Relaxed crystal structures

Y6MoO12 (R-3), relaxed in HSE06:
{"group": "R-3", "cell": {"a": 9.727, "c": 9.309}, "sites": [["Y", "18f", 0.042, 0.2546, 0.6438], ["Mo", "3a", 0, 0, 0], ["O", "18f", 0.0318, 0.2238, 0.4006], ["O", "18f", 0.037, 0.1813, 0.8884]]}

LaMo6O12 (I4/m), relaxed in HSE06:
{"group": "I4/m", "cell": {"a": 9.914, "c": 8.542}, "sites": [["La", "4e", 0, 0, 0.207], ["Mo", "8h", 0.3344, 0.1839, 0], ["Mo", "16i", 0.3357, 0.1863, 0.3388], ["O", "8h", 0.1248, 0.1614, 0], ["O", "16i", 0.1273, 0.1728, 0.3357], ["O", "8h", 0.5398, 0.165, 0], ["O", "16i", 0.5424, 0.1709, 0.3332]]}

KMo6O12 (I4/m), relaxed in HSE06:
{"group": "I4/m", "cell": {"a": 10.126, "c": 8.772}, "sites": [["K", "4e", 0, 0, 0.2089], ["Mo", "8h", 0.3169, 0.1835, 0], ["Mo", "16i", 0.3511, 0.1728, 0.3584], ["O", "8h", 0.1173, 0.1733, 0], ["O", "16i", 0.1556, 0.1938, 0.3258], ["O", "8h", 0.5265, 0.1659, 0], ["O", "16i", 0.5426, 0.1683, 0.3311]]}

BaMo6O12 (I4/m), relaxed in HSE06:
{"group": "I4/m", "cell": {"a": 10.132, "c": 8.822}, "sites": [["Ba", "4e", 0, 0, 0.2151], ["Mo", "8h", 0.3162, 0.1802, 0], ["Mo", "16i", 0.351, 0.1722, 0.3589], ["O", "8h", 0.1149, 0.1707, 0], ["O", "16i", 0.1549, 0.1935, 0.3238], ["O", "8h", 0.5258, 0.166, 0], ["O", "16i", 0.5418, 0.1714, 0.3265]]}

PbMo6O12 (I4/m), relaxed in HSE06:
{"group": "I4/m", "cell": {"a": 10.059, "c": 8.793}, "sites": [["Pb", "4e", 0, 0, 0.2126], ["Mo", "8h", 0.3184, 0.1822, 0], ["Mo", "16i", 0.3515, 0.1731, 0.3584], ["O", "8h", 0.1158, 0.1682, 0], ["O", "16i", 0.1531, 0.1896, 0.3222], ["O", "8h", 0.5261, 0.1661, 0], ["O", "16i", 0.543, 0.1698, 0.3276]]}

CaMo6O12 (I4/m), relaxed in HSE06:
{"group": "I4/m", "cell": {"a": 9.966, "c": 8.767}, "sites": [["Ca", "4e", 0, 0, 0.2041], ["Mo", "8h", 0.3203, 0.1836, 0], ["Mo", "16i", 0.3517, 0.1748, 0.3579], ["O", "8h", 0.1147, 0.1644, 0], ["O", "16i", 0.1505, 0.1855, 0.3212], ["O", "8h", 0.5268, 0.1661, 0], ["O", "16i", 0.5441, 0.1692, 0.3279]]}

RaMo6O12 (I4/m), relaxed in HSE06:
{"group": "I4/m", "cell": {"a": 10.19, "c": 8.834}, "sites": [["Ra", "4e", 0, 0, 0.2188], ["Mo", "8h", 0.3148, 0.1791, 0], ["Mo", "16i", 0.3509, 0.1715, 0.3591], ["O", "8h", 0.115, 0.1725, 0], ["O", "16i", 0.1562, 0.1959, 0.3244], ["O", "8h", 0.5257, 0.1661, 0], ["O", "16i", 0.541, 0.1718, 0.3262]]}

BaTi6O12 (I4/m), relaxed in HSE06:
{"group": "I4/m", "cell": {"a": 10.136, "c": 8.945}, "sites": [["Ba", "4e", 0, 0, 0.2226], ["Ti", "8h", 0.3495, 0.164, 0], ["Ti", "16i", 0.347, 0.1642, 0.3311], ["O", "8h", 0.156, 0.2036, 0], ["O", "16i", 0.1563, 0.1996, 0.3264], ["O", "8h", 0.5428, 0.1614, 0], ["O", "16i", 0.5361, 0.1717, 0.3234]]}

RaMo6O12 (P1), relaxed in HSE06:
{"group": "P1", "cell": {"a": 8.342, "b": 8.368, "c": 8.559, "alpha": 105.91, "beta": 116.56, "gamma": 105.13}, "sites": [["Ra", "1a", 0, 0, 0], ["Ra", "1a", 0.4298, 0.0048, 0.4354], ["Mo", "1a", 0.038, 0.1651, 0.541], ["Mo", "1a", 0.1632, 0.4956, 0.0018], ["Mo", "1a", 0.2121, 0.4793, 0.3891], ["Mo", "1a", 0.3724, 0.8515, 0.8718], ["Mo", "1a", 0.3827, 0.1716, 0.9091], ["Mo", "1a", 0.5166, 0.4927, 0.6684], ["Mo", "1a", 0.5228, 0.5068, 0.3777], ["Mo", "1a", 0.6581, 0.8275, 0.1378], ["Mo", "1a", 0.6666, 0.1476, 0.1754], ["Mo", "1a", 0.8284, 0.5217, 0.6587], ["Mo", "1a", 0.8746, 0.5038, 0.0429], ["Mo", "1a", 0.9999, 0.8344, 0.5034], ["O", "1a", 0.0084, 0.3658, 0.7215], ["O", "1a", 0.0175, 0.6629, 0.9711], ["O", "1a", 0.0237, 0.3428, 0.0794], ["O", "1a", 0.0369, 0.6396, 0.3258], ["O", "1a", 0.053, 0.7167, 0.6923], ["O", "1a", 0.0664, 0.0482, 0.7298], ["O", "1a", 0.321, 0.2883, 0.6995], ["O", "1a", 0.3207, 0.9593, 0.6782], ["O", "1a", 0.3369, 0.2949, 0.3825], ["O", "1a", 0.3457, 0.3614, 0.0664], ["O", "1a", 0.3533, 0.645, 0.3155], ["O", "1a", 0.3538, 0.6339, 0.664], ["O", "1a", 0.3735, 0.0411, 0.0821], ["O", "1a", 0.3749, 0.7006, 0.0256], ["O", "1a", 0.6614, 0.9568, 0.9645], ["O", "1a", 0.6663, 0.3028, 0.0273], ["O", "1a", 0.6831, 0.3619, 0.384], ["O", "1a", 0.6877, 0.3537, 0.7318], ["O", "1a", 0.691, 0.6374, 0.9774], ["O", "1a", 0.6984, 0.7017, 0.6592], ["O", "1a", 0.719, 0.7062, 0.3425], ["O", "1a", 0.7214, 0.0392, 0.3708], ["O", "1a", 0.9783, 0.9537, 0.3144], ["O", "1a", 0.9848, 0.284, 0.3527]]}

RaMo6O12 (C2/m), relaxed in HSE06:
{"group": "C2/m", "cell": {"a": 5.066, "b": 8.775, "c": 12.814, "beta": 105.14}, "sites": [["Ra", "2a", 0, 0, 0], ["Mo", "4i", 0.4366, 0, 0.2757], ["Mo", "8j", 0.9998, 0.1429, 0.2739], ["O", "4i", 0.7515, 0, 0.1727], ["O", "8j", 0.2518, 0.1718, 0.177], ["O", "4i", 0.2198, 0, 0.3861], ["O", "8j", 0.2057, 0.3274, 0.3488]]}
